Relaxed structures from a DFT study of interstitial H in amorphous In-Ga-Zn oxide (In:Ga:Zn = 1:1:2)

They can include metastable forms and reference structures, such as a clean host or a free molecule. Learned potentials proposed many of the starting structures, and made any amorphous part.

A periodic cell (Ga18HIn18O90Zn36, charge +1), relaxed in r2SCAN:
163
Lattice="12.8336 0 0 0 12.8336 0 0 0 12.8336" pbc="T T T"
O 2.212 12.596 0.046
O 3.047 7.202 0.086
Zn 4.893 7.921 0.076
O 7.819 9.336 0.057
Zn 5.713 12.334 0.079
O 11.458 5.349 0.187
O 8.104 5.893 0.243
Zn 11.784 1.683 0.548
O 7.609 12.669 0.682
Ga 8.279 1.612 1.132
O 3.611 2.112 1.148
Zn 8.11 7.628 1.058
O 12.448 12.722 1.103
O 0.632 7.133 1.248
O 10.122 7.824 1.236
Zn 3.077 11.208 1.331
Ga 2.116 1.068 1.413
O 0.774 2.375 1.418
O 1.611 10.038 1.354
O 9.927 10.65 1.395
Zn 7.92 10.789 1.416
O 10.106 1.414 1.463
O 5.524 4.599 1.541
Ga 2.219 6.22 1.48
O 4.883 11.525 1.606
O 5.437 7.788 1.89
In 11.604 6.495 1.983
Zn 4.064 3.548 2.31
In 10.796 12.374 2.251
Zn 10.372 9.181 2.617
O 2.494 4.804 2.697
O 7.759 2.057 2.828
In 6.295 6 2.823
O 2.487 0.031 2.93
Zn 0.732 3.615 2.868
O 7.945 7.2 2.946
Zn 1.075 8.8 2.853
O 2.629 7.506 3.032
O 7.093 10.551 3.143
O 12.021 4.916 3.308
Ga 4.358 8.175 3.301
O 12.013 8.415 3.252
Ga 5.377 11.162 3.344
Zn 1.035 11.876 3.652
O 9.278 12.428 3.669
H 10.574 3.935 3.756
Zn 6.481 2.894 3.913
O 12.117 12.52 3.895
O 4.209 9.857 3.996
O 4.597 2.776 4.087
Zn 3.717 0.878 4.251
O 9.827 3.604 4.315
O 9.399 9.411 4.327
Ga 8.428 10.972 4.341
In 9.147 1.558 4.353
O 4.88 6.649 4.364
O 1.076 10.116 4.422
O 7.073 4.779 4.453
In 2.886 5.866 4.547
Ga 8.466 7.828 4.573
O 5.326 12.559 4.553
O 0.739 3.33 4.783
Zn 11.961 9.526 4.864
O 9.788 6.57 4.972
Ga 12.583 4.843 5.129
Ga 8.867 4.988 5.072
O 0.993 6.237 5.28
Zn 2.751 9.98 5.406
O 7.347 1.689 5.599
Ga 11.682 12.661 5.674
O 7.166 7.677 5.842
Ga 6.532 0.034 5.94
O 10.403 1.116 5.974
O 3.014 1.426 5.952
O 7.799 11.513 5.971
O 11.114 10.926 6.081
Zn 1.203 2.113 6.189
In 4.253 2.98 6.296
O 3.661 5.028 6.283
In 6.068 5.843 6.256
O 2.741 8.192 6.367
O 12.124 8.263 6.382
O 0.379 0.354 6.569
Zn 10.779 6.779 6.649
Ga 0.985 7.536 6.583
O 11.623 4.97 6.676
O 2.9 11.463 6.674
O 8.336 4.872 6.812
Zn 7.702 2.929 7.068
O 5.978 3.822 7.114
Zn 7.005 9.09 7.165
Zn 9.367 11.262 7.193
O 5.172 9.691 7.298
Zn 11.876 9.878 7.557
Ga 4.418 11.344 7.649
O 5.704 12.688 7.58
Ga 4.109 8.212 7.681
Ga 1.45 12.145 7.671
O 1.346 3.375 7.782
O 8.733 9.556 7.75
Zn 10.415 1.531 7.892
Zn 2.751 4.725 8
O 5.381 6.911 7.971
Zn 12.457 4.101 8.225
O 0.701 10.586 8.199
O 0.765 6.916 8.284
O 10.209 12.443 8.431
O 8.977 2.773 8.498
O 3.884 3.006 8.474
O 10.029 6.767 8.473
In 9.006 4.958 8.82
O 11.766 2.341 9.017
O 1.7 0.374 9.222
Zn 2.249 2.291 9.171
In 5.631 3.614 9.317
O 3.24 8.491 9.289
O 11.468 9.156 9.309
In 9.288 8.712 9.521
O 4.098 11.566 9.47
Ga 2.006 7.185 9.599
O 6.675 1.839 9.728
O 7.085 5.047 9.742
O 2.961 5.625 9.683
In 11.81 7.082 9.694
In 5.78 0.001 9.799
Zn 6.194 6.825 9.852
O 12.323 5.062 10.033
O 7.226 8.486 10.033
Zn 0.206 10.249 10.036
Zn 12.808 1.066 10.077
Ga 10.499 12.085 10.183
Zn 3.598 9.985 10.532
In 8.507 2.347 10.618
Zn 11.356 3.477 10.675
O 12.275 12.092 10.712
O 9.587 4.226 10.773
Zn 2.801 0.09 10.94
O 0.784 7.31 10.99
O 9.582 10.624 10.953
O 9.577 0.624 11.095
O 2.451 2.153 11.11
O 10.145 7.533 11.133
O 6.786 11.474 11.059
O 1.789 10.227 11.249
O 4.977 3.798 11.419
Ga 6.706 9.625 11.374
O 4.704 0.435 11.587
In 3.613 5.442 11.634
O 12.439 2.278 11.697
O 5.46 6.458 11.671
Zn 8.447 12.086 11.837
Zn 0.173 5.593 11.942
O 4.937 9.518 11.85
Zn 4.183 2.211 12.146
Zn 9.78 5.758 12.142
O 12.281 9.618 12.332
Zn 1.294 3.031 12.377
In 6.625 4.633 12.514
In 10.272 9.239 12.469
O 7.695 2.698 12.579
In 1.305 8.574 12.612
In 0.424 11.432 12.623
O 1.877 4.859 12.7

A periodic cell (Ga18HIn18O90Zn36, charge +1), relaxed in HSE06:
163
Lattice="12.8336 0 0 0 12.8336 0 0 0 12.8336" pbc="T T T"
O 3.037 7.199 0.073
Zn 4.884 7.912 0.072
O 7.822 9.336 0.061
Zn 5.715 12.356 0.107
O 2.202 12.602 0.051
O 11.459 5.364 0.186
O 8.099 5.886 0.216
Zn 11.799 1.668 0.539
O 7.611 12.671 0.682
Ga 8.286 1.613 1.134
O 3.614 2.121 1.14
Zn 8.127 7.61 1.05
O 12.435 12.704 1.099
O 0.635 7.133 1.234
O 10.131 7.827 1.236
O 1.616 10.031 1.338
Zn 3.069 11.221 1.324
Ga 2.129 1.075 1.415
O 10.109 1.402 1.438
O 0.784 2.37 1.409
O 9.931 10.651 1.404
Zn 7.925 10.785 1.422
Ga 2.221 6.23 1.472
O 5.564 4.586 1.582
O 4.875 11.529 1.62
O 5.415 7.772 1.894
In 11.615 6.503 1.968
In 10.785 12.38 2.245
Zn 4.07 3.549 2.312
Zn 10.365 9.175 2.625
O 2.503 4.816 2.686
O 7.777 2.053 2.832
In 6.286 6.017 2.844
Zn 1.079 8.816 2.847
O 2.483 0.052 2.936
Zn 0.722 3.623 2.853
O 7.931 7.206 2.943
O 2.623 7.506 3.029
O 7.09 10.568 3.146
O 12.018 8.426 3.243
O 12.024 4.938 3.296
Ga 4.346 8.175 3.3
Ga 5.374 11.162 3.352
Zn 1.024 11.9 3.656
O 9.276 12.434 3.664
H 10.549 3.921 3.752
Zn 6.498 2.914 3.9
O 12.094 12.501 3.892
O 4.214 9.851 3.999
O 4.614 2.781 4.086
Zn 3.735 0.885 4.259
O 9.809 3.598 4.313
O 9.375 9.409 4.32
Ga 8.428 10.98 4.338
In 9.135 1.546 4.371
O 4.866 6.654 4.364
O 1.092 10.132 4.414
O 7.069 4.798 4.464
In 2.886 5.865 4.532
Ga 8.455 7.825 4.571
O 5.327 12.548 4.569
O 0.718 3.323 4.763
Zn 11.993 9.526 4.867
O 9.769 6.572 4.983
Ga 12.588 4.845 5.111
Ga 8.864 4.988 5.075
O 1.013 6.224 5.285
Zn 2.755 9.987 5.416
O 7.346 1.678 5.607
Ga 11.674 12.655 5.671
O 7.159 7.662 5.84
Ga 6.533 0.026 5.953
O 10.404 1.114 5.972
O 3.031 1.458 5.95
O 7.812 11.527 5.965
O 11.117 10.921 6.085
Zn 1.209 2.119 6.175
In 4.261 3.003 6.287
O 3.66 5.032 6.266
In 6.057 5.848 6.261
O 2.732 8.203 6.384
O 12.138 8.256 6.377
O 0.389 0.343 6.536
Ga 0.989 7.52 6.586
O 11.642 4.974 6.659
Zn 10.779 6.769 6.653
O 2.902 11.465 6.697
O 8.361 4.849 6.815
Zn 7.698 2.933 7.062
O 5.977 3.837 7.105
Zn 6.994 9.052 7.188
Zn 9.363 11.245 7.199
O 5.166 9.695 7.321
Zn 11.889 9.864 7.556
O 5.716 12.673 7.598
Ga 4.101 8.219 7.689
Ga 4.419 11.345 7.669
Ga 1.442 12.152 7.668
O 1.358 3.377 7.775
O 8.714 9.551 7.778
Zn 10.395 1.519 7.902
Zn 2.76 4.728 7.999
O 5.382 6.928 7.963
Zn 12.47 4.102 8.216
O 0.687 10.608 8.21
O 0.76 6.917 8.286
O 10.206 12.43 8.439
O 8.954 2.76 8.512
O 3.901 3.033 8.469
O 10.029 6.747 8.485
In 8.998 4.945 8.818
O 11.764 2.344 9.001
Zn 2.276 2.281 9.149
O 1.691 0.384 9.212
In 5.643 3.606 9.32
O 3.227 8.488 9.291
O 11.465 9.142 9.305
In 9.294 8.705 9.53
O 4.098 11.576 9.485
Ga 1.993 7.188 9.601
O 7.079 5.046 9.704
O 2.954 5.638 9.685
In 11.801 7.08 9.697
O 6.658 1.833 9.751
In 5.785 12.824 9.815
Zn 6.205 6.82 9.865
O 12.318 5.072 10.03
Zn 0.196 10.261 10.041
Zn 12.8 1.068 10.074
O 7.242 8.476 10.05
Ga 10.492 12.082 10.188
Zn 3.596 9.978 10.535
In 8.493 2.345 10.623
Zn 11.358 3.477 10.652
O 12.264 12.097 10.723
O 9.58 4.21 10.759
Zn 2.805 0.097 10.94
O 0.774 7.323 10.986
O 9.591 10.621 10.966
O 6.792 11.466 11.05
O 9.557 0.624 11.078
O 2.463 2.147 11.098
O 10.152 7.546 11.136
O 1.784 10.227 11.257
O 4.987 3.807 11.424
Ga 6.717 9.623 11.378
O 4.714 0.431 11.594
In 3.612 5.441 11.621
O 12.44 2.286 11.689
O 5.454 6.438 11.68
O 4.949 9.502 11.839
Zn 8.444 12.083 11.836
Zn 0.177 5.602 11.939
Zn 4.188 2.212 12.136
Zn 9.781 5.746 12.132
O 12.279 9.626 12.341
Zn 1.302 3.024 12.365
In 10.28 9.242 12.475
O 7.697 2.7 12.584
In 6.615 4.622 12.55
In 1.296 8.577 12.606
In 0.424 11.429 12.628
O 1.884 4.858 12.679

A periodic cell (Ga18In18O90Zn36), relaxed in r2SCAN:
162
Lattice="12.8336 0 0 0 12.8336 0 0 0 12.8336" pbc="T T T"
O 2.215 12.601 0.024
O 3.047 7.199 0.075
Zn 4.889 7.916 0.078
O 7.835 9.351 0.062
Zn 5.727 12.358 0.086
O 11.463 5.352 0.165
O 8.112 5.914 0.197
Zn 11.811 1.674 0.512
O 7.612 12.71 0.691
Zn 8.122 7.632 1.035
Ga 8.306 1.666 1.121
O 3.641 2.099 1.124
O 12.462 12.721 1.123
O 0.634 7.127 1.213
O 10.135 7.84 1.222
Zn 3.077 11.215 1.306
Ga 2.133 1.078 1.389
O 10.128 1.408 1.396
O 0.793 2.381 1.384
O 1.611 10.046 1.353
O 9.934 10.674 1.385
Zn 7.93 10.818 1.405
O 5.541 4.622 1.482
Ga 2.218 6.21 1.47
O 4.883 11.518 1.587
O 5.428 7.794 1.889
In 11.605 6.5 1.963
Zn 4.116 3.543 2.272
In 10.776 12.404 2.252
Zn 10.391 9.2 2.596
O 2.53 4.781 2.666
O 7.868 2.19 2.818
Zn 0.727 3.629 2.837
In 6.294 6 2.807
Zn 1.089 8.793 2.849
O 2.485 0.037 2.904
O 7.954 7.19 2.905
O 2.606 7.479 3.022
O 7.082 10.535 3.114
O 12.026 8.425 3.23
O 12.15 4.998 3.27
Ga 4.334 8.147 3.296
Ga 5.357 11.114 3.32
Zn 1.031 11.863 3.596
O 9.215 12.435 3.64
Zn 6.533 2.915 3.934
O 12.103 12.465 3.887
O 4.637 2.754 4.039
O 4.176 9.831 3.972
Zn 3.728 0.878 4.221
O 4.858 6.642 4.345
O 9.409 9.411 4.293
Ga 8.413 10.954 4.319
In 9.091 1.531 4.442
O 1.088 10.118 4.409
O 7.027 4.835 4.47
In 2.906 5.8 4.532
Ga 8.453 7.832 4.532
O 5.252 12.467 4.559
O 0.7 3.299 4.756
Zn 11.978 9.512 4.849
O 9.768 6.56 4.955
Ga 12.562 4.834 5.092
Ga 8.791 5.028 5.227
O 1.049 6.171 5.327
O 9.331 3.34 5.381
Zn 2.753 9.979 5.407
O 7.2 1.562 5.563
O 7.07 7.846 5.715
Ga 11.719 12.603 5.675
O 3.058 1.446 5.929
Ga 6.459 12.769 5.942
O 10.327 0.883 6.03
O 7.732 11.393 5.969
O 11.145 10.875 6.088
Zn 1.251 2.133 6.168
In 4.376 2.941 6.273
O 3.744 4.986 6.261
In 6.085 5.906 6.278
O 2.75 8.204 6.385
O 12.147 8.239 6.356
O 0.408 0.359 6.532
Zn 10.768 6.785 6.637
Ga 1.006 7.509 6.577
O 11.646 5.001 6.663
O 2.892 11.459 6.683
Zn 7.875 2.957 6.85
O 8.125 5.381 6.936
Zn 7.052 9.286 7
O 6.1 3.756 7.094
Zn 9.409 11.307 7.17
O 5.173 9.699 7.326
Zn 11.897 9.829 7.559
O 5.69 12.629 7.613
Ga 4.122 8.216 7.694
Ga 4.379 11.321 7.696
Ga 1.442 12.151 7.662
O 1.38 3.386 7.767
O 8.753 9.61 7.758
Zn 10.406 1.56 7.857
Zn 2.826 4.707 7.971
O 5.33 6.871 8.004
Zn 12.488 4.122 8.197
O 0.696 10.6 8.205
O 0.759 6.954 8.292
O 8.98 2.864 8.444
O 3.936 2.992 8.446
O 10.073 6.793 8.485
O 10.206 12.468 8.456
In 8.949 5.024 8.82
O 11.773 2.354 8.977
Zn 2.286 2.3 9.148
O 1.703 0.389 9.198
In 5.711 3.57 9.261
O 3.246 8.49 9.304
O 11.476 9.17 9.323
In 9.29 8.714 9.502
O 4.069 11.571 9.513
Ga 2.011 7.179 9.595
O 6.719 1.801 9.745
O 2.942 5.608 9.667
In 11.823 7.089 9.702
Zn 6.183 6.833 9.845
In 5.795 12.817 9.807
O 7.078 5.032 9.858
Zn 12.813 1.076 10.039
O 12.365 5.067 10.021
Zn 0.206 10.26 10.041
O 7.247 8.47 10.063
Ga 10.508 12.097 10.193
In 8.546 2.374 10.585
Zn 11.376 3.493 10.633
Zn 3.6 9.969 10.558
O 9.614 4.251 10.742
O 12.287 12.108 10.715
Zn 2.815 0.082 10.917
O 0.794 7.318 10.989
O 9.583 10.649 10.965
O 9.598 0.649 11.099
O 2.47 2.146 11.085
O 10.153 7.55 11.129
O 6.798 11.473 11.078
O 1.79 10.231 11.254
O 4.982 3.795 11.372
Ga 6.722 9.623 11.384
O 4.718 0.438 11.584
In 3.622 5.432 11.611
O 12.451 2.282 11.66
O 5.446 6.475 11.658
Zn 8.454 12.126 11.842
Zn 0.187 5.596 11.936
O 4.951 9.518 11.858
Zn 4.202 2.221 12.119
Zn 9.792 5.767 12.122
Zn 1.306 3.031 12.341
O 12.282 9.627 12.332
In 6.643 4.657 12.433
O 7.726 2.726 12.549
In 10.27 9.255 12.457
In 1.307 8.578 12.61
In 0.422 11.44 12.625
O 1.888 4.852 12.681

A periodic cell (Ga18In18O90Zn36), relaxed in HSE06:
162
Lattice="12.8336 0 0 0 12.8336 0 0 0 12.8336" pbc="T T T"
O 2.206 12.607 0.03
O 3.035 7.196 0.06
Zn 4.878 7.907 0.07
O 7.838 9.349 0.063
Zn 5.725 12.386 0.12
O 11.463 5.362 0.165
O 8.106 5.908 0.168
Zn 11.825 1.663 0.511
O 7.614 12.708 0.688
Zn 8.141 7.613 1.025
Ga 8.312 1.664 1.124
O 3.643 2.109 1.118
O 12.45 12.705 1.12
O 0.635 7.123 1.19
O 10.146 7.841 1.219
O 1.615 10.04 1.337
Zn 3.066 11.233 1.31
Ga 2.145 1.086 1.391
O 10.128 1.394 1.377
O 0.802 2.377 1.381
O 9.94 10.674 1.393
Zn 7.937 10.809 1.409
O 5.576 4.614 1.523
Ga 2.222 6.224 1.463
O 4.874 11.527 1.604
In 11.618 6.507 1.946
O 5.403 7.783 1.888
In 10.768 12.407 2.248
Zn 4.122 3.545 2.276
Zn 10.388 9.194 2.601
O 2.539 4.798 2.658
O 7.88 2.173 2.823
Zn 0.72 3.637 2.826
In 6.279 6.022 2.828
Zn 1.092 8.816 2.843
O 2.482 0.053 2.909
O 7.937 7.199 2.901
O 2.596 7.485 3.015
O 7.081 10.554 3.117
O 12.033 8.437 3.222
O 12.157 5.021 3.261
Ga 4.319 8.151 3.292
Ga 5.356 11.115 3.329
Zn 1.021 11.892 3.609
O 9.224 12.436 3.646
Zn 6.552 2.933 3.927
O 12.083 12.455 3.885
O 4.657 2.756 4.038
O 4.18 9.829 3.974
Zn 3.75 0.883 4.228
O 4.842 6.655 4.343
O 9.391 9.409 4.285
Ga 8.413 10.959 4.317
O 1.102 10.137 4.405
In 9.079 1.516 4.459
O 7.019 4.856 4.476
In 2.909 5.806 4.521
Ga 8.445 7.829 4.528
O 5.255 12.457 4.577
O 0.683 3.293 4.74
Zn 12.007 9.513 4.853
O 9.751 6.56 4.961
Ga 12.571 4.836 5.078
Ga 8.784 5.028 5.224
O 1.066 6.163 5.328
O 9.306 3.338 5.355
Zn 2.756 9.985 5.417
O 7.203 1.547 5.574
O 7.074 7.831 5.721
Ga 11.711 12.601 5.673
O 3.071 1.473 5.925
O 10.338 0.896 6.028
O 7.742 11.396 5.967
Ga 6.462 12.76 5.958
O 11.148 10.872 6.093
Zn 1.254 2.135 6.155
O 3.734 4.988 6.246
In 4.374 2.965 6.263
In 6.101 5.905 6.297
O 2.741 8.212 6.399
O 12.16 8.232 6.351
O 0.418 0.345 6.504
O 11.659 5.001 6.646
Zn 10.77 6.774 6.638
Ga 1.009 7.494 6.579
O 2.894 11.457 6.707
Zn 7.87 2.964 6.842
O 8.13 5.362 6.938
Zn 7.044 9.264 7.012
O 6.091 3.76 7.087
Zn 9.408 11.288 7.179
O 5.167 9.699 7.346
Zn 11.914 9.818 7.557
O 5.701 12.612 7.631
Ga 4.116 8.216 7.699
Ga 4.38 11.321 7.715
Ga 1.435 12.156 7.662
O 1.386 3.384 7.763
O 8.737 9.604 7.785
Zn 10.39 1.551 7.87
Zn 2.827 4.708 7.968
O 5.33 6.878 7.997
Zn 12.495 4.121 8.191
O 0.683 10.618 8.22
O 0.754 6.954 8.293
O 8.96 2.858 8.449
O 3.948 3.016 8.442
O 10.07 6.772 8.493
O 10.203 12.457 8.461
In 8.941 5.01 8.82
O 11.771 2.356 8.969
Zn 2.31 2.288 9.129
O 1.694 0.398 9.19
In 5.718 3.562 9.259
O 3.238 8.485 9.303
O 11.47 9.155 9.316
In 9.294 8.701 9.507
O 4.07 11.582 9.527
Ga 2 7.182 9.595
O 2.937 5.62 9.666
In 11.816 7.087 9.701
O 6.705 1.798 9.762
O 7.072 5.027 9.824
In 5.803 12.806 9.82
Zn 6.192 6.825 9.857
Zn 12.806 1.078 10.042
O 12.357 5.078 10.019
O 7.264 8.455 10.078
Zn 0.191 10.266 10.051
Ga 10.499 12.098 10.197
In 8.527 2.375 10.591
Zn 11.379 3.495 10.618
Zn 3.598 9.962 10.558
O 9.606 4.232 10.73
O 12.275 12.114 10.727
Zn 2.821 0.087 10.919
O 0.784 7.331 10.983
O 9.595 10.649 10.979
O 9.572 0.652 11.077
O 2.479 2.138 11.076
O 10.161 7.56 11.129
O 6.812 11.461 11.052
O 1.786 10.232 11.262
O 4.99 3.802 11.38
Ga 6.734 9.62 11.384
O 4.732 0.433 11.591
In 3.62 5.428 11.596
O 12.452 2.29 11.659
O 5.437 6.452 11.666
O 4.965 9.503 11.843
Zn 8.449 12.122 11.837
Zn 0.192 5.61 11.938
Zn 4.206 2.22 12.109
Zn 9.793 5.754 12.111
Zn 1.313 3.024 12.332
O 12.282 9.637 12.332
In 6.63 4.646 12.472
In 10.28 9.256 12.459
O 7.724 2.727 12.558
In 1.3 8.581 12.603
In 0.423 11.439 12.629
O 1.895 4.85 12.661

A periodic cell (Ga18HIn18O90Zn36, charge +1), relaxed in r2SCAN:
163
Lattice="12.8336 0 0 0 12.8336 0 0 0 12.8336" pbc="T T T"
O 2.212 12.622 0.043
O 3.063 7.21 0.082
Zn 4.908 7.927 0.066
O 7.838 9.359 0.056
Zn 5.728 12.358 0.073
O 11.47 5.367 0.193
O 8.109 5.911 0.24
Zn 11.82 1.728 0.577
O 7.621 12.707 0.687
Ga 8.306 1.649 1.131
O 3.597 2.122 1.141
Zn 8.122 7.651 1.055
O 12.495 12.759 1.137
O 0.653 7.16 1.248
O 10.139 7.854 1.23
O 1.627 10.06 1.349
Zn 3.086 11.248 1.329
Ga 2.085 1.092 1.419
O 10.129 1.427 1.44
O 0.783 2.438 1.442
O 9.95 10.684 1.382
Zn 7.943 10.82 1.406
O 5.516 4.628 1.514
Ga 2.228 6.222 1.476
O 4.899 11.546 1.599
O 5.48 7.799 1.872
In 11.614 6.526 1.977
Zn 4.085 3.553 2.294
In 10.808 12.404 2.253
Zn 10.406 9.219 2.603
O 2.508 4.807 2.725
O 7.834 2.151 2.828
In 6.33 6 2.803
Zn 1.106 8.818 2.844
O 2.491 0.032 2.914
Zn 0.758 3.688 2.934
O 7.972 7.209 2.937
O 2.676 7.519 3.011
O 7.119 10.583 3.131
Ga 4.41 8.194 3.284
O 12.039 8.447 3.251
Ga 5.401 11.185 3.333
O 12.263 5.166 3.427
Zn 1.061 11.86 3.649
O 9.28 12.484 3.671
Zn 6.493 2.876 3.918
O 12.105 12.362 3.911
O 4.248 9.868 3.99
O 4.613 2.785 4.069
Zn 3.725 0.892 4.223
O 9.422 9.437 4.306
Ga 8.457 11.005 4.33
In 9.191 1.622 4.378
O 7.084 4.773 4.428
O 4.934 6.672 4.362
O 1.121 10.098 4.434
In 2.954 5.914 4.534
O 5.335 12.58 4.545
O 9.943 3.603 4.554
H 0.329 6.142 4.558
Ga 8.503 7.844 4.559
O 0.235 2.945 4.674
Zn 11.977 9.565 4.858
Ga 11.708 4.136 4.955
O 9.79 6.556 4.965
Ga 8.848 4.973 5.072
O 1.036 6.301 5.234
Zn 2.799 9.987 5.404
O 7.356 1.698 5.597
Ga 11.697 12.632 5.683
O 7.187 7.73 5.816
Ga 6.546 0.044 5.934
O 2.95 1.492 5.87
O 10.437 1.095 5.989
O 7.797 11.505 5.966
O 11.111 10.908 6.112
Zn 1.131 2.101 6.153
In 4.224 3.002 6.279
O 3.579 5.024 6.277
In 6.16 5.869 6.275
O 2.769 8.182 6.357
O 12.131 8.26 6.366
O 0.385 0.304 6.586
O 11.556 4.871 6.644
Zn 10.84 6.726 6.609
Ga 0.999 7.588 6.58
O 2.917 11.471 6.677
O 8.249 4.969 6.822
Zn 7.682 2.955 7.062
O 5.951 3.831 7.093
Zn 7.028 9.156 7.114
Zn 9.373 11.28 7.197
O 5.182 9.695 7.286
Zn 11.878 9.865 7.569
O 5.714 12.696 7.573
O 1.328 3.338 7.747
Ga 4.135 8.206 7.678
Ga 4.436 11.347 7.651
Ga 1.456 12.111 7.687
O 8.738 9.581 7.763
Zn 10.42 1.534 7.896
Zn 2.696 4.719 7.998
O 5.394 6.899 7.97
Zn 12.45 4.085 8.189
O 0.791 6.887 8.248
O 0.726 10.539 8.212
O 10.066 6.766 8.445
O 10.208 12.456 8.439
O 8.986 2.808 8.463
O 3.87 3.003 8.457
In 9.012 4.98 8.805
O 11.769 2.335 9.028
Zn 2.241 2.273 9.149
O 1.706 0.354 9.231
In 5.613 3.626 9.301
O 3.253 8.488 9.28
O 11.476 9.149 9.317
In 9.297 8.708 9.511
O 4.122 11.566 9.469
Ga 2.014 7.184 9.582
O 6.682 1.858 9.703
O 7.09 5.04 9.747
O 2.958 5.618 9.677
In 11.819 7.075 9.688
In 5.791 0.017 9.796
Zn 6.212 6.831 9.848
O 12.349 5.061 10.017
O 7.245 8.487 10.046
Zn 12.82 1.072 10.095
Zn 0.208 10.249 10.056
Ga 10.503 12.103 10.187
Zn 3.609 9.987 10.526
In 8.509 2.375 10.6
Zn 11.37 3.483 10.667
O 12.278 12.099 10.723
O 9.604 4.243 10.758
Zn 2.805 0.098 10.944
O 0.796 7.321 10.976
O 9.587 10.643 10.954
O 9.576 0.649 11.081
O 2.446 2.168 11.095
O 10.154 7.534 11.127
O 6.795 11.494 11.068
O 1.808 10.241 11.253
O 4.976 3.804 11.408
Ga 6.724 9.641 11.373
O 4.71 0.451 11.579
In 3.62 5.453 11.627
O 12.453 2.296 11.705
O 5.468 6.464 11.658
O 4.953 9.523 11.84
Zn 8.457 12.116 11.84
Zn 0.182 5.601 11.934
Zn 4.174 2.223 12.141
Zn 9.786 5.765 12.143
O 12.296 9.633 12.319
Zn 1.311 3.047 12.384
In 6.633 4.649 12.491
In 10.283 9.256 12.454
O 7.708 2.721 12.569
In 1.328 8.588 12.604
In 0.428 11.45 12.64
O 1.887 4.879 12.711

A periodic cell (Ga18HIn18O90Zn36, charge +1), relaxed in HSE06:
163
Lattice="12.8336 0 0 0 12.8336 0 0 0 12.8336" pbc="T T T"
O 2.203 12.625 0.049
O 3.054 7.207 0.067
Zn 4.901 7.917 0.065
O 7.843 9.357 0.06
Zn 5.73 12.38 0.101
O 11.471 5.376 0.19
O 8.105 5.903 0.214
Zn 11.837 1.712 0.571
O 7.623 12.708 0.688
Zn 8.14 7.632 1.045
Ga 8.313 1.65 1.135
O 3.609 2.129 1.135
O 12.479 12.737 1.133
O 0.655 7.154 1.227
O 10.15 7.854 1.228
O 1.632 10.052 1.333
Zn 3.079 11.257 1.324
Ga 2.108 1.098 1.42
O 10.132 1.414 1.416
O 0.799 2.429 1.434
O 9.954 10.684 1.391
Zn 7.948 10.813 1.412
Ga 2.23 6.229 1.463
O 5.554 4.618 1.556
O 4.892 11.548 1.612
O 5.46 7.786 1.879
In 11.626 6.53 1.96
In 10.797 12.408 2.249
Zn 4.093 3.553 2.297
Zn 10.405 9.213 2.607
O 2.512 4.816 2.71
O 7.854 2.147 2.836
In 6.319 6.019 2.829
Zn 1.113 8.834 2.839
O 2.489 0.05 2.921
Zn 0.754 3.69 2.922
O 7.961 7.213 2.934
O 2.671 7.516 3.002
O 7.117 10.6 3.136
O 12.047 8.456 3.241
Ga 4.397 8.191 3.287
Ga 5.399 11.182 3.341
O 12.254 5.171 3.411
Zn 1.045 11.888 3.65
O 9.28 12.491 3.67
Zn 6.511 2.893 3.913
O 12.086 12.365 3.908
O 4.252 9.862 3.993
O 4.63 2.789 4.07
Zn 3.741 0.897 4.236
O 9.405 9.437 4.297
Ga 8.458 11.013 4.326
In 9.185 1.614 4.396
O 7.091 4.79 4.435
O 4.918 6.672 4.366
O 1.133 10.119 4.424
In 2.95 5.908 4.516
H 0.33 6.149 4.549
O 9.942 3.596 4.558
Ga 8.5 7.843 4.553
O 5.336 12.569 4.561
O 0.238 2.958 4.666
Ga 11.708 4.139 4.938
Zn 12.008 9.561 4.861
O 9.777 6.557 4.972
Ga 8.855 4.971 5.071
O 1.043 6.319 5.208
Zn 2.799 9.996 5.413
O 7.357 1.688 5.604
Ga 11.69 12.627 5.682
O 7.19 7.724 5.812
Ga 6.548 0.036 5.946
O 2.965 1.52 5.87
O 10.435 1.09 5.992
O 7.81 11.515 5.96
Zn 1.134 2.104 6.144
O 11.116 10.903 6.113
In 4.218 3.034 6.269
O 3.531 5.018 6.258
In 6.196 5.875 6.296
O 2.758 8.195 6.372
O 12.144 8.254 6.365
O 0.394 0.293 6.558
O 11.567 4.871 6.624
Zn 10.839 6.717 6.613
Ga 1.003 7.572 6.58
O 2.919 11.471 6.702
O 8.258 4.962 6.82
Zn 7.669 2.961 7.057
O 5.942 3.848 7.078
Zn 7.02 9.133 7.13
Zn 9.372 11.262 7.201
O 5.177 9.696 7.305
Zn 11.892 9.854 7.569
O 5.728 12.679 7.589
Ga 4.129 8.209 7.679
Ga 4.437 11.347 7.67
Ga 1.449 12.119 7.688
O 1.326 3.331 7.752
O 8.722 9.576 7.79
Zn 10.395 1.52 7.909
Zn 2.684 4.721 7.999
O 5.398 6.911 7.957
Zn 12.449 4.079 8.182
O 0.789 6.883 8.247
O 0.712 10.562 8.226
O 10.205 12.441 8.447
O 8.96 2.803 8.47
O 3.882 3.033 8.451
O 10.063 6.744 8.456
In 9.003 4.967 8.804
O 11.757 2.334 9.019
Zn 2.268 2.263 9.133
O 1.697 0.363 9.226
In 5.618 3.622 9.303
O 3.245 8.482 9.277
O 11.472 9.134 9.313
In 9.302 8.702 9.521
O 4.124 11.574 9.483
Ga 2.003 7.188 9.581
O 6.664 1.854 9.721
O 7.079 5.042 9.7
O 2.95 5.63 9.679
In 11.809 7.073 9.691
In 5.798 0.006 9.81
Zn 6.221 6.829 9.86
O 12.338 5.071 10.015
Zn 12.809 1.074 10.093
O 7.261 8.478 10.063
Zn 0.196 10.258 10.064
Ga 10.495 12.101 10.194
Zn 3.61 9.977 10.527
In 8.491 2.374 10.605
Zn 11.37 3.484 10.652
O 9.591 4.225 10.746
O 12.266 12.103 10.735
Zn 2.809 0.104 10.948
O 0.786 7.334 10.968
O 9.596 10.64 10.969
O 9.552 0.651 11.061
O 2.461 2.16 11.088
O 10.161 7.546 11.129
O 6.802 11.486 11.058
O 1.805 10.239 11.261
O 4.986 3.815 11.413
Ga 6.734 9.639 11.378
O 4.722 0.447 11.586
In 3.62 5.454 11.613
O 12.455 2.304 11.7
O 5.464 6.444 11.667
O 4.966 9.505 11.829
Zn 8.453 12.114 11.84
Zn 0.187 5.613 11.932
Zn 4.183 2.224 12.129
Zn 9.788 5.753 12.132
O 12.296 9.64 12.326
Zn 1.319 3.041 12.373
In 6.622 4.64 12.532
In 10.291 9.257 12.459
O 7.706 2.722 12.576
In 1.319 8.59 12.598
In 0.429 11.445 12.645
O 1.895 4.878 12.69
